Relaxed structures from a DFT study of a Si vacancy near the interface of HfO2 on Si(001)

They can include metastable forms and reference structures, such as a clean host or a free molecule. Learned potentials proposed many of the starting structures, and made any amorphous part.

A periodic cell (H4Hf39O90Si103, charge -2), relaxed in HSE06:
236
Lattice="10.8885 0 0 0 10.8885 0 -0.3885 -0.5417 31.6355" pbc="T T T"
O 6.506 9.631 0.122
O 1.31 9.349 0.178
O 1.143 4.139 0.354
Si 0.148 10.488 0.398
Si 7.617 8.422 0.461
Si 5.41 10.795 0.542
Si 2.368 3.081 0.61
Si 5.811 4.986 0.744
Si 10.833 5.207 0.671
Si 2.381 8.249 0.745
Si 7.414 3.196 0.83
Si 1.184 1.323 1.721
Si 9.316 9.507 1.74
Si 6.642 6.818 1.934
Si 3.901 9.561 1.92
Si 6.525 1.385 1.991
Si 3.944 4.131 1.968
Si 9.264 4.072 1.978
Si 1.101 6.772 2
Si 2.494 0.035 3.229
Si 7.997 -0.007 3.19
Si 10.67 2.622 3.185
Si 10.587 8.169 3.247
Si 2.536 5.46 3.31
Si 7.985 5.497 3.346
Si 5.223 8.149 3.267
Si 5.158 2.7 3.367
Si 9.306 1.334 4.607
Si 1.126 4.038 4.568
Si 6.563 4.102 4.644
Si 1.096 9.544 4.574
Si 6.606 9.533 4.575
Si 3.796 1.347 4.689
Si 3.846 6.834 4.666
Si 9.313 6.836 4.701
Si 5.213 -0.028 5.963
Si 10.632 -0.019 5.982
Si 2.432 2.719 6.009
Si 7.927 2.706 5.962
Si 5.187 5.446 6.013
Si 10.678 5.415 5.967
Si 2.442 8.182 5.971
Si 7.908 8.187 6
Si 6.546 1.351 7.337
Si 9.28 4.075 7.316
Si 3.821 9.521 7.323
Si 1.066 1.357 7.352
Si 3.801 4.082 7.364
Si 1.112 6.791 7.351
Si 6.542 6.826 7.351
Si 9.26 9.533 7.366
Si 2.454 -0.003 8.665
Si 7.881 -0.009 8.729
Si 5.16 2.698 8.7
Si 10.59 2.714 8.711
Si 2.449 5.438 8.746
Si 7.909 5.439 8.66
Si 10.61 8.145 8.7
Si 5.147 8.153 8.707
Si 6.524 4.104 10.01
Si 1.102 9.526 10.021
Si 3.776 1.333 10.067
Si 9.213 1.381 10.087
Si 1.067 4.05 10.086
Si 3.818 6.797 10.108
Si 9.247 6.774 10.057
Si 6.477 9.524 10.08
Si 10.641 0.014 11.365
Si 7.805 2.755 11.414
Si 5.169 5.385 11.44
Si 10.592 5.415 11.437
Si 7.811 8.092 11.384
Si 2.439 8.191 11.419
Si 5.098 -0.016 11.467
Si 2.427 2.682 11.451
Si 9.204 9.523 12.58
Si 1.132 6.77 12.738
Si 1.055 1.338 12.838
Si 6.328 1.498 12.781
Si 3.8 4.027 12.816
Si 9.183 4.075 12.792
Si 6.48 6.745 12.839
Si 3.747 9.516 12.886
Si 7.83 0.084 13.795
Si 10.532 8.129 13.905
Si 10.629 2.806 14.133
Si 2.48 5.394 14.147
Si 7.819 5.366 14.227
Si 5.069 8.058 14.209
Si 2.403 0.02 14.301
Si 4.909 2.662 14.417
Si 6.515 9.645 15.133
Si 9.144 1.343 15.24
Si 1.001 9.347 15.35
Si 9.357 6.742 15.369
Si 1.328 3.883 15.516
Si 6.425 4.02 15.665
Si 3.838 6.619 15.729
Si 3.438 1.272 16.101
Si 8.034 8.393 16.357
Si 10.265 10.597 16.429
Si 0.314 5.755 16.533
Si 1.876 7.566 16.602
Si 7.594 2.292 16.738
Si 5.4 0.044 16.78
O 9.108 9.521 17.118
O 6.537 1.135 17.302
Si 5.11 5.125 17.344
O 6.948 7.737 17.316
O 2.504 1.444 17.491
O 10.609 0.381 17.896
H 8.323 2.823 17.914
H 1.959 7.988 18.023
O 5.075 9.865 18.011
O 4.211 4.005 18.1
O -0.041 5.467 18.089
O 5.917 5.855 18.608
Hf 1.197 1.345 19.09
Hf 6.057 8.027 19.064
Hf 9.32 10.2 19.209
O 7.828 8.952 19.422
O -0.14 2.837 19.543
O 1.769 10.277 19.465
O 3.972 7.931 19.582
Hf 3.776 10.052 19.674
O 8.173 0.861 19.764
Hf 10.242 4.87 19.825
O 4.451 1.117 19.901
O 8.71 6.195 19.869
Hf 4.09 3.299 20.018
O 6.125 3.035 20.142
O 10.242 8.744 20.22
O 8.631 3.787 20.43
O 2.6 4.685 20.434
Hf 6.955 5.026 20.436
O 10.627 0.393 20.618
O 5.569 9.767 20.642
Hf 6.37 0.978 20.715
O 2.223 2.132 20.687
O 6.636 7.198 20.832
O 4.931 5.106 21.037
Hf 9.394 2.053 21.091
Hf 3.397 6.626 21.095
Hf 8.547 7.86 21.171
Hf 0.911 9.586 21.401
O 0.421 5.237 21.475
O 1.583 7.654 21.557
O 2.965 10.191 21.596
O 7.759 9.836 21.902
O 7.598 1.905 22.084
Hf 1.784 3.767 22.128
O 4.04 2.952 22.197
O 4.463 7.691 22.314
O -0.135 2.725 22.429
O 9.215 6.29 22.433
O 7.007 4.94 22.464
O 5.434 0.601 22.598
Hf 3.414 0.935 22.651
O 10.182 8.644 22.736
Hf 5.834 9.033 22.68
O 3.1 5.421 22.903
Hf 0.236 6.706 22.955
Hf 5.11 4.489 23.159
O 7.5 7.923 23.311
O 0.984 10.475 23.307
O 2.075 2.161 23.499
O 9.239 0.721 23.596
Hf 8.707 9.687 23.73
Hf 0.259 1.423 24.018
Hf 7.001 1.469 23.978
O 0.917 4.989 24.023
Hf 7.904 5.969 24.012
O 6.169 3.197 24.224
O 1.693 7.657 24.331
O 3.4 -0.256 24.369
O 6.714 10.349 24.388
O 5.781 5.944 24.501
O 5.057 8.553 24.712
O 9.993 6.613 24.832
Hf 2.677 5.903 24.895
O 3.746 4.15 25.068
Hf 1.723 9.557 25.15
O 8.601 4.367 25.213
O 0.29 2.802 25.483
O 5.174 1.373 25.558
Hf 10.564 4.747 25.728
O 8.859 9.542 25.728
O 0.864 0.399 25.765
O 7.993 1.452 25.832
Hf 4.909 10.281 25.765
O 7.699 6.96 25.886
Hf 5.717 7.224 26.063
Hf 4.377 2.925 26.449
O 1.471 5.547 26.511
O 3.697 6.771 26.461
Hf 9.47 7.722 26.556
O 0.391 8.711 26.661
O 3.162 9.458 26.657
Hf 7.834 3.238 26.848
O 5.963 4.095 26.901
O 6.267 9.17 27.024
Hf 8.059 -0.16 27.317
Hf 0.523 1.78 27.314
O 9.829 3.336 27.33
O 2.52 2.639 27.365
O 9.983 5.944 27.503
O 9.898 0.427 27.835
O 4.561 0.313 27.905
O 7.211 1.688 28.109
Hf 2.338 6.558 28.055
O 6.094 6.693 28.12
O 8.978 8.832 28.226
O 1.494 0.161 28.531
Hf 3.161 9.87 28.605
O 7.865 4.319 28.72
O 3.695 5.219 28.664
Hf -0.02 9.669 28.676
O 4.751 2.901 28.806
Hf 5.872 4.835 28.877
O 1.708 8.379 28.897
Hf 10.116 4.569 29.006
O 0.548 2.915 29.085
Hf 6.412 8.449 29.147
O 6.996 -0.495 29.17
Hf 2.511 3.56 29.188
O 1.235 5.293 29.19
Hf 5.688 1.116 29.285
O 4.47 8.56 29.335
O 10.246 10.229 30.502
O 7.453 7.405 30.568
O 4.62 0.133 30.786
O 2.734 2.439 30.815
O 5.398 4.828 30.807
O 9.787 5.088 30.9
H 7.253 2.274 31.003
H 2.655 7.013 31.243

A periodic cell (H4Hf39O90Si103, charge -3, net moment 1 μB), relaxed in HSE06:
236
Lattice="10.8885 0 0 0 10.8885 0 -0.3885 -0.5417 31.6355" pbc="T T T"
O 1.38 9.387 0.185
O 6.546 9.645 0.208
O 1.159 4.143 0.37
Si 0.186 10.494 0.386
Si 7.658 8.437 0.464
Si 2.385 3.083 0.595
Si 5.449 10.809 0.582
Si 10.86 5.223 0.668
Si 2.438 8.271 0.739
Si 7.461 3.235 0.811
Si 5.854 5.036 0.751
Si 1.215 1.334 1.716
Si 9.367 9.517 1.735
Si 3.984 4.146 1.935
Si 3.944 9.573 1.939
Si 6.584 1.423 1.983
Si 9.3 4.096 1.985
Si 1.149 6.792 1.98
Si 6.704 6.839 1.958
Si 8.058 0.023 3.174
Si 2.535 0.056 3.223
Si 10.717 2.644 3.177
Si 10.647 8.19 3.238
Si 5.213 2.736 3.347
Si 2.591 5.481 3.285
Si 5.279 8.172 3.275
Si 8.044 5.522 3.359
Si 1.187 4.06 4.547
Si 9.364 1.355 4.6
Si 6.617 4.126 4.637
Si 1.153 9.563 4.568
Si 6.669 9.565 4.561
Si 3.858 1.371 4.659
Si 3.901 6.849 4.654
Si 9.382 6.86 4.695
Si 5.276 0.006 5.94
Si 7.988 2.73 5.948
Si 10.695 0.005 5.971
Si 2.502 2.741 5.98
Si 10.748 5.438 5.951
Si 5.249 5.471 6
Si 2.506 8.204 5.958
Si 7.975 8.217 5.98
Si 1.147 1.381 7.325
Si 6.612 1.375 7.318
Si 3.87 4.098 7.337
Si 9.35 4.099 7.294
Si 1.18 6.811 7.335
Si 6.614 6.854 7.325
Si 3.893 9.55 7.297
Si 9.328 9.553 7.35
Si 2.527 0.019 8.645
Si 7.988 5.474 8.635
Si 7.954 0.017 8.701
Si 5.234 2.726 8.677
Si 10.68 2.744 8.675
Si 2.523 5.452 8.711
Si 5.224 8.186 8.674
Si 10.679 8.166 8.682
Si 3.852 1.362 10.038
Si 9.315 1.399 10.033
Si 6.609 4.135 9.975
Si 3.893 6.817 10.049
Si 1.175 9.541 9.997
Si 1.141 4.084 10.064
Si 9.323 6.798 10.05
Si 6.563 9.543 10.051
Si 10.71 0.029 11.339
Si 7.947 2.8 11.34
Si 5.184 0.005 11.417
Si 2.498 2.71 11.419
Si 5.256 5.441 11.387
Si 10.681 5.449 11.435
Si 7.897 8.126 11.377
Si 2.509 8.178 11.369
Si 9.3 9.537 12.592
Si 6.506 1.512 12.65
Si 3.884 4.088 12.735
Si 1.131 1.348 12.796
Si 9.286 4.098 12.783
Si 1.212 6.799 12.758
Si 6.564 6.776 12.822
Si 3.82 9.503 12.791
Si 7.922 0.107 13.789
Si 10.629 8.174 13.959
Si -0.175 2.801 14.133
Si 2.577 5.407 14.145
Si 2.514 0.009 14.182
Si 5.149 2.734 14.177
Si 7.924 5.409 14.208
Si 5.143 8.108 14.168
Si 6.568 9.698 15.124
Si 9.205 1.371 15.264
Si 9.411 6.789 15.419
Si 1.086 9.434 15.404
Si 1.382 3.926 15.517
Si 3.709 1.48 15.591
Si 6.504 4.085 15.617
Si 3.897 6.7 15.696
Si 8.047 8.451 16.38
Si 10.302 -0.241 16.517
Si 0.335 5.758 16.619
Si 1.914 7.587 16.618
Si 5.377 0.152 16.69
Si 7.622 2.347 16.724
O 9.131 9.559 17.148
O 6.531 1.21 17.254
Si 5.174 5.245 17.279
O 6.86 7.89 17.284
H 8.331 2.862 17.921
O 4.869 10.095 17.942
O 10.586 0.438 17.988
O 4.217 4.189 18.002
H 2.041 8.006 18.034
O -0.07 5.382 18.142
O 2.569 2.162 18.525
O 5.984 5.921 18.567
Hf 6.025 8.056 19.098
Hf 9.248 10.249 19.291
Hf 1.063 1.39 19.373
O 7.802 8.941 19.413
O 3.933 7.937 19.542
O 1.665 10.259 19.517
Hf 3.851 3.2 19.744
Hf 3.671 10.04 19.687
O 10.593 2.821 19.774
O 8.071 0.894 19.861
Hf 10.134 4.83 19.902
O 8.609 6.156 19.855
O 5.954 3.015 20.029
O 4.255 1.073 20.22
O 10.187 8.724 20.203
O 2.486 4.531 20.436
Hf 6.843 4.992 20.427
O 8.507 3.765 20.565
O 5.538 9.762 20.569
O 10.443 0.327 20.794
Hf 6.24 1.057 20.759
O 6.581 7.22 20.856
O 4.851 5.186 21.008
Hf 3.333 6.615 21.065
O 1.917 1.862 21.161
Hf 8.515 7.833 21.165
Hf 9.264 2.02 21.318
Hf 0.848 9.551 21.424
O 0.371 5.205 21.496
O 1.494 7.609 21.531
O 2.901 10.063 21.633
O 7.73 9.787 21.872
O 3.929 2.981 22.146
O 7.384 1.979 22.177
Hf 1.734 3.724 22.213
O 4.386 7.703 22.266
O 9.15 6.232 22.411
Hf 3.306 0.947 22.538
O 6.899 4.873 22.483
O 5.341 0.522 22.63
O -0.217 2.784 22.585
Hf 5.8 9.013 22.62
O 10.119 8.594 22.722
O 3.015 5.49 22.863
Hf 0.172 6.675 22.937
Hf 4.962 4.516 23.081
O 7.468 7.895 23.305
O 0.899 10.452 23.344
O 9.189 0.752 23.477
O 2.097 2.132 23.681
Hf 8.67 9.705 23.695
O 0.877 4.986 24.041
Hf 7.836 5.942 23.993
Hf 0.245 1.421 24.055
Hf 6.848 1.434 24.057
O 5.814 3.128 24.328
O 1.61 7.683 24.305
O 6.72 10.302 24.35
O 3.329 -0.301 24.392
O 5.744 5.899 24.505
O 5.037 8.498 24.678
O 9.941 6.578 24.822
O 3.618 4.233 24.916
Hf 2.599 5.978 24.88
Hf 1.682 9.57 25.137
O 8.531 4.332 25.233
O 0.27 2.798 25.533
O 5.248 1.214 25.597
Hf 10.514 4.733 25.731
O 8.86 9.538 25.702
O 0.813 0.376 25.798
O 7.976 1.456 25.815
Hf 4.827 10.181 25.751
O 7.67 6.932 25.877
Hf 4.412 2.941 26.1
Hf 5.695 7.178 26.054
O 1.422 5.575 26.508
O 3.667 6.754 26.458
Hf 9.438 7.71 26.532
O 0.359 8.681 26.692
O 3.118 9.408 26.688
Hf 7.817 3.218 26.91
O 5.875 3.989 26.94
O 6.234 9.126 27.008
Hf 8.038 -0.177 27.31
Hf 0.534 1.763 27.329
O 2.651 2.635 27.3
O 9.807 3.315 27.372
O 9.952 5.926 27.507
O 9.879 0.421 27.833
O 4.52 0.294 27.954
O 7.207 1.649 28.117
Hf 2.323 6.547 28.058
O 6.078 6.651 28.102
O 8.946 8.817 28.205
O 1.48 0.14 28.531
Hf -0.037 9.645 28.645
Hf 3.148 9.844 28.628
O 7.825 4.3 28.734
O 3.703 5.218 28.676
Hf 5.837 4.799 28.924
O 1.69 8.351 28.919
O 0.618 2.906 29.049
Hf 10.17 4.562 29.005
O 4.809 2.91 29.122
Hf 2.613 3.512 29.137
Hf 6.412 8.413 29.106
O 1.253 5.269 29.187
O 6.996 10.351 29.158
Hf 5.67 1.089 29.299
O 4.478 8.548 29.357
O 10.255 10.198 30.496
O 7.471 7.439 30.568
O 4.641 0.123 30.83
O 2.705 2.396 30.797
O 5.433 5 30.855
O 9.806 5.085 30.896
H 7.354 2.312 31.004
H 2.716 7.042 31.238

A periodic cell (H4Hf39O90Si103, charge -2), relaxed in HSE06:
236
Lattice="10.8885 0 0 0 10.8885 0 -0.3885 -0.5417 31.6355" pbc="T T T"
O 6.484 9.61 0.147
O 1.335 9.379 0.195
O 1.126 4.138 0.357
Si 0.154 10.503 0.382
Si 7.626 8.433 0.452
Si 5.358 10.756 0.498
Si 2.365 3.095 0.59
Si 5.827 5.05 0.738
Si 10.834 5.223 0.661
Si 2.388 8.258 0.742
Si 7.424 3.241 0.786
Si 1.189 1.342 1.704
Si 9.322 9.534 1.719
Si 6.506 1.408 1.895
Si 3.95 4.172 1.926
Si 3.897 9.561 1.932
Si 9.264 4.097 1.968
Si 1.103 6.788 1.987
Si 6.673 6.847 1.953
Si 7.993 0.039 3.131
Si 2.501 0.064 3.21
Si 10.686 2.651 3.161
Si 10.6 8.203 3.224
Si 5.177 2.734 3.305
Si 2.557 5.491 3.286
Si 8.014 5.526 3.345
Si 5.247 8.178 3.266
Si 1.153 4.066 4.537
Si 6.63 9.581 4.544
Si 3.822 1.388 4.638
Si 9.311 1.365 4.566
Si 6.58 4.125 4.607
Si 3.866 6.862 4.648
Si 1.113 9.573 4.551
Si 9.344 6.87 4.683
Si 5.239 0.027 5.919
Si 10.648 0.018 5.944
Si 7.953 2.744 5.926
Si 10.718 5.451 5.933
Si 2.47 8.222 5.944
Si 2.472 2.754 5.973
Si 5.218 5.476 5.979
Si 7.939 8.234 5.963
Si 1.104 1.391 7.306
Si 6.574 1.395 7.296
Si 3.84 4.117 7.33
Si 9.317 4.115 7.271
Si 1.147 6.826 7.317
Si 6.578 6.868 7.306
Si 3.855 9.575 7.276
Si 9.292 9.569 7.335
Si 2.487 0.033 8.631
Si 7.965 5.497 8.612
Si 5.191 8.217 8.647
Si 7.912 0.038 8.678
Si 5.211 2.748 8.668
Si 10.642 2.76 8.656
Si 2.494 5.481 8.7
Si 10.646 8.178 8.663
Si 3.818 1.382 10.016
Si 9.267 1.42 10.012
Si 1.108 4.103 10.038
Si 6.595 4.165 9.959
Si 9.292 6.819 10.038
Si 3.857 6.87 10.031
Si 1.134 9.549 9.986
Si 6.529 9.565 10.034
Si 10.645 0.029 11.304
Si 7.924 2.829 11.343
Si 5.251 5.508 11.336
Si 5.148 0.029 11.401
Si 2.465 2.733 11.391
Si 10.656 5.466 11.417
Si 2.472 8.211 11.386
Si 7.869 8.156 11.363
Si 6.473 1.53 12.637
Si 3.878 4.153 12.641
Si 9.257 9.554 12.607
Si 1.071 1.346 12.731
Si 9.277 4.13 12.791
Si 1.167 6.813 12.762
Si 6.541 6.823 12.811
Si 3.792 9.55 12.804
Si 7.875 0.131 13.805
Si 10.589 8.184 13.976
Si 5.127 2.84 14.104
Si 10.688 2.762 14.117
Si 2.619 5.445 14.105
Si 2.426 0.055 14.166
Si 7.907 5.453 14.193
Si 5.117 8.151 14.173
Si 6.455 9.8 15.151
Si 9.168 1.376 15.293
Si 1.489 3.837 15.412
Si 9.382 6.795 15.448
Si 1.052 9.436 15.42
Si 3.524 1.731 15.469
Si 6.492 4.133 15.584
Si 3.911 6.717 15.709
Si 7.958 8.507 16.411
Si 10.269 -0.242 16.542
Si 0.398 5.694 16.646
Si 1.923 7.583 16.622
Si 5.185 0.366 16.672
Si 7.577 2.402 16.718
O 6.406 1.335 17.225
O 9.079 9.579 17.159
Si 5.192 5.239 17.293
O 6.739 7.987 17.296
H 8.268 2.907 17.929
O 4.594 10.334 17.859
O 10.592 0.408 18.009
O 4.227 4.178 17.994
H 2.03 7.978 18.047
O -0.005 5.296 18.147
O 2.588 2.15 18.515
O 6.049 5.879 18.559
Hf 6.073 7.972 19.194
Hf 9.272 10.21 19.331
Hf 1.098 1.357 19.396
O 7.87 8.845 19.422
O 3.977 7.916 19.526
O 1.682 10.231 19.53
Hf 3.69 10.018 19.689
O 10.614 2.77 19.781
Hf 3.874 3.175 19.765
O 8.091 0.86 19.855
Hf 10.179 4.775 19.933
O 8.668 6.1 19.855
O 5.98 2.986 20.023
O 10.243 8.685 20.214
O 4.267 1.053 20.272
O 2.527 4.511 20.452
Hf 6.898 4.938 20.457
O 5.602 9.738 20.494
O 8.554 3.72 20.607
O 10.471 0.289 20.818
Hf 6.268 1.033 20.758
O 6.656 7.129 20.895
O 4.896 5.16 21.015
Hf 3.381 6.6 21.095
O 1.957 1.855 21.163
Hf 8.585 7.786 21.192
Hf 9.3 1.97 21.362
O 0.418 5.173 21.515
O 1.546 7.577 21.547
Hf 0.883 9.517 21.452
O 2.921 10.046 21.648
O 7.794 9.744 21.859
O 7.401 1.939 22.182
O 3.97 2.961 22.159
Hf 1.782 3.703 22.242
O 4.452 7.72 22.248
O 9.202 6.184 22.426
Hf 3.351 0.919 22.543
O 6.946 4.826 22.505
O 5.38 0.442 22.627
O -0.169 2.76 22.595
O 10.165 8.546 22.721
Hf 5.864 9.026 22.66
O 3.069 5.487 22.878
Hf 0.226 6.642 22.96
Hf 5.007 4.494 23.099
O 7.528 7.876 23.316
O 0.905 10.417 23.377
O 9.228 0.749 23.462
O 2.139 2.101 23.689
Hf 8.737 9.689 23.701
Hf 7.888 5.917 24.008
Hf 0.29 1.402 24.079
Hf 6.898 1.402 24.079
O 0.934 4.959 24.061
O 5.845 3.095 24.335
O 1.655 7.665 24.321
O 6.809 10.276 24.333
O 3.354 -0.324 24.414
O 5.791 5.888 24.509
O 5.091 8.508 24.686
O 9.994 6.557 24.835
O 3.663 4.219 24.925
Hf 2.65 5.97 24.908
Hf 1.714 9.548 25.178
O 8.58 4.315 25.254
O 5.297 1.174 25.595
O 0.321 2.785 25.551
O 8.928 9.525 25.703
O 0.85 0.363 25.822
O 8.029 1.438 25.82
Hf 10.569 4.72 25.755
Hf 4.821 10.163 25.803
O 7.723 6.922 25.875
Hf 4.455 2.911 26.096
Hf 5.752 7.173 26.054
O 1.477 5.586 26.534
O 3.724 6.766 26.461
Hf 9.486 7.694 26.547
O 0.408 8.658 26.721
O 3.133 9.423 26.748
Hf 7.867 3.198 26.924
O 5.914 3.946 26.952
O 6.287 9.114 27.012
Hf 8.079 -0.21 27.321
O 2.706 2.621 27.311
Hf 0.575 1.749 27.352
O 9.855 3.307 27.39
O 9.993 5.913 27.517
O 9.914 0.414 27.84
O 4.569 0.275 27.947
O 7.23 1.613 28.113
Hf 2.4 6.577 28.083
O 6.156 6.62 28.085
O 8.982 8.811 28.207
O 1.514 0.143 28.561
O 7.861 4.267 28.743
O 3.759 5.208 28.657
Hf 0.008 9.642 28.662
Hf 3.2 9.862 28.734
Hf 5.884 4.781 28.925
Hf 10.235 4.564 29.016
O 1.725 8.373 28.969
O 0.673 2.914 29.057
Hf 2.665 3.516 29.138
Hf 6.429 8.38 29.103
O 4.854 2.89 29.161
O 1.312 5.287 29.198
O 7.013 10.322 29.186
Hf 5.709 1.069 29.297
O 4.474 8.421 29.276
O 10.246 10.216 30.49
O 7.484 7.417 30.57
O 4.492 -0.032 30.695
O 2.726 2.412 30.813
O 5.432 5.024 30.847
O 9.808 5.107 30.885
H 7.333 2.34 30.976
H 2.674 7.029 31.245

A periodic cell (H4Hf39O90Si103, charge -4), relaxed in HSE06:
236
Lattice="10.8885 0 0 0 10.8885 0 -0.3885 -0.5417 31.6355" pbc="T T T"
O 6.461 9.574 0.071
O 1.324 9.356 0.198
O 1.128 4.124 0.347
Si 7.618 8.406 0.444
Si 0.153 10.488 0.4
Si 5.346 10.726 0.49
Si 2.365 3.078 0.594
Si 10.835 5.203 0.676
Si 7.414 3.216 0.796
Si 5.819 5.029 0.758
Si 2.379 8.236 0.753
Si 1.193 1.323 1.716
Si 9.313 9.507 1.721
Si 6.5 1.371 1.895
Si 3.946 4.144 1.941
Si 3.897 9.534 1.937
Si 9.264 4.07 1.973
Si 1.101 6.764 2.004
Si 6.676 6.826 1.962
Si 7.992 0.011 3.136
Si 2.506 0.04 3.218
Si 10.685 2.625 3.166
Si 10.592 8.175 3.231
Si 5.176 2.698 3.311
Si 2.556 5.465 3.297
Si 5.246 8.15 3.274
Si 8.021 5.504 3.35
Si 1.155 4.034 4.547
Si 9.319 1.331 4.574
Si 6.59 4.091 4.61
Si 1.117 9.541 4.556
Si 6.635 9.55 4.552
Si 3.832 1.349 4.655
Si 3.87 6.828 4.659
Si 9.349 6.84 4.7
Si 5.248 -0.01 5.926
Si 10.654 -0.011 5.944
Si 7.962 2.708 5.925
Si 10.723 5.421 5.941
Si 2.478 8.19 5.943
Si 2.474 2.719 5.965
Si 5.224 5.444 5.976
Si 7.944 8.201 5.965
Si 1.105 1.368 7.304
Si 6.585 1.361 7.303
Si 3.837 4.084 7.317
Si 9.318 4.083 7.276
Si 1.155 6.798 7.322
Si 6.582 6.837 7.308
Si 3.861 9.538 7.285
Si 9.295 9.542 7.334
Si 2.496 0.007 8.619
Si 5.208 2.714 8.65
Si 7.963 5.464 8.608
Si 7.932 0.009 8.68
Si 10.653 2.733 8.653
Si 2.502 5.438 8.687
Si 5.195 8.171 8.652
Si 10.652 8.153 8.655
Si 3.838 1.339 10.011
Si 9.304 1.378 10.018
Si 1.131 4.062 10.043
Si 6.595 4.112 9.95
Si 3.878 6.792 10.031
Si 9.312 6.774 10.027
Si 1.163 9.516 9.973
Si 6.554 9.518 10.027
Si 10.703 0.006 11.316
Si 7.926 2.781 11.315
Si 2.506 8.167 11.341
Si 5.175 -0.012 11.386
Si 2.488 2.692 11.392
Si 5.246 5.418 11.366
Si 10.673 5.434 11.412
Si 7.89 8.106 11.351
Si 6.473 1.512 12.629
Si 9.274 9.536 12.573
Si 3.861 4.078 12.716
Si 1.193 6.806 12.736
Si 1.119 1.337 12.775
Si 9.258 4.095 12.756
Si 6.549 6.768 12.799
Si 3.805 9.504 12.764
Si 7.902 0.11 13.77
Si 10.611 8.177 13.941
Si 10.702 2.799 14.103
Si 2.559 5.402 14.124
Si 5.134 8.107 14.143
Si 2.506 0.002 14.165
Si 5.128 2.728 14.167
Si 7.909 5.405 14.192
Si 6.591 9.667 15.112
Si 9.205 1.362 15.245
Si 9.425 6.764 15.404
Si 1.081 9.426 15.388
Si 1.384 3.903 15.486
Si 3.724 1.438 15.589
Si 6.496 4.074 15.606
Si 3.897 6.692 15.674
Si 8.08 8.434 16.375
Si 10.312 -0.239 16.512
Si 0.353 5.737 16.612
Si 1.918 7.58 16.602
Si 5.406 0.114 16.683
Si 7.623 2.336 16.705
O 6.544 1.191 17.249
O 9.147 9.558 17.154
Si 5.182 5.249 17.274
O 6.897 7.886 17.293
H 8.332 2.852 17.904
O 10.603 0.441 17.989
O 4.225 4.202 18.014
H 2.054 7.998 18.02
O 4.907 10.069 17.956
O -0.053 5.376 18.143
O 2.576 2.185 18.545
O 5.993 5.928 18.566
Hf 6.042 8.068 19.09
Hf 9.265 10.261 19.295
Hf 1.076 1.399 19.385
O 7.814 8.96 19.426
O 1.688 10.273 19.536
O 3.952 7.952 19.563
Hf 3.697 10.055 19.701
O 10.611 2.832 19.791
Hf 3.867 3.218 19.752
O 8.089 0.908 19.876
Hf 10.159 4.843 19.911
O 8.639 6.171 19.869
O 5.972 3.034 20.044
O 4.278 1.091 20.217
O 10.2 8.743 20.222
Hf 6.861 5.011 20.434
O 2.505 4.544 20.456
O 8.527 3.782 20.579
O 5.556 9.781 20.593
O 10.46 0.342 20.803
Hf 6.258 1.074 20.771
O 6.602 7.218 20.841
O 4.87 5.203 21.027
Hf 3.366 6.643 21.093
O 1.934 1.871 21.181
Hf 8.523 7.85 21.177
Hf 9.282 2.035 21.333
Hf 0.869 9.573 21.444
O 0.39 5.224 21.514
O 1.518 7.63 21.551
O 2.927 10.08 21.65
O 7.748 9.808 21.888
O 7.401 1.992 22.195
O 3.949 2.995 22.168
Hf 1.756 3.742 22.229
O 4.421 7.728 22.294
O 9.173 6.257 22.429
O 6.92 4.894 22.496
O 5.353 0.535 22.646
Hf 3.315 0.962 22.565
O -0.198 2.804 22.6
O 10.146 8.617 22.742
Hf 5.815 9.065 22.654
O 3.038 5.512 22.884
Hf 0.196 6.697 22.954
Hf 4.983 4.535 23.098
O 7.481 7.913 23.307
O 0.932 10.484 23.359
O 9.214 0.769 23.491
O 2.117 2.16 23.705
Hf 8.692 9.724 23.71
Hf 7.861 5.963 24.007
Hf 0.265 1.445 24.074
Hf 6.865 1.447 24.079
O 0.903 5.011 24.066
O 5.833 3.146 24.345
O 1.637 7.713 24.325
O 3.347 -0.28 24.424
O 6.752 10.319 24.356
O 5.772 5.921 24.524
O 5.055 8.537 24.719
O 9.97 6.602 24.841
O 3.645 4.265 24.941
Hf 2.622 6.01 24.907
Hf 1.704 9.592 25.18
O 8.557 4.357 25.262
O 5.262 1.227 25.61
O 0.294 2.825 25.553
O 8.883 9.561 25.719
O 0.823 0.401 25.817
O 7.994 1.47 25.834
Hf 10.546 4.764 25.758
Hf 4.814 10.204 25.818
O 7.701 6.968 25.877
Hf 4.436 2.962 26.113
Hf 5.729 7.206 26.072
O 1.455 5.629 26.542
O 3.701 6.795 26.471
Hf 9.466 7.734 26.553
O 0.383 8.704 26.712
O 3.112 9.468 26.753
Hf 7.848 3.227 26.93
O 5.904 3.99 26.963
O 6.266 9.145 27.041
Hf 8.054 -0.184 27.339
O 2.685 2.655 27.317
Hf 0.551 1.784 27.351
O 9.835 3.34 27.396
O 9.969 5.951 27.525
O 9.892 0.452 27.849
O 4.56 0.297 27.965
O 7.21 1.641 28.131
Hf 2.397 6.61 28.098
O 6.141 6.651 28.105
O 8.972 8.848 28.219
O 1.498 0.179 28.558
O 3.747 5.231 28.67
Hf -0.009 9.676 28.668
Hf 3.181 9.895 28.747
O 7.849 4.294 28.754
Hf 5.874 4.81 28.944
Hf 10.219 4.595 29.024
O 1.697 8.406 28.965
O 0.654 2.943 29.059
Hf 6.387 8.406 29.145
O 4.837 2.912 29.152
Hf 2.645 3.54 29.15
O 1.298 5.314 29.201
O 6.994 10.345 29.206
Hf 5.694 1.097 29.322
O 4.42 8.41 29.254
O 10.252 10.222 30.503
O 7.477 7.391 30.555
O 4.465 -0.051 30.687
O 2.716 2.408 30.803
O 5.418 5.01 30.863
O 9.809 5.103 30.899
H 7.304 2.325 30.974
H 2.654 7.012 31.245
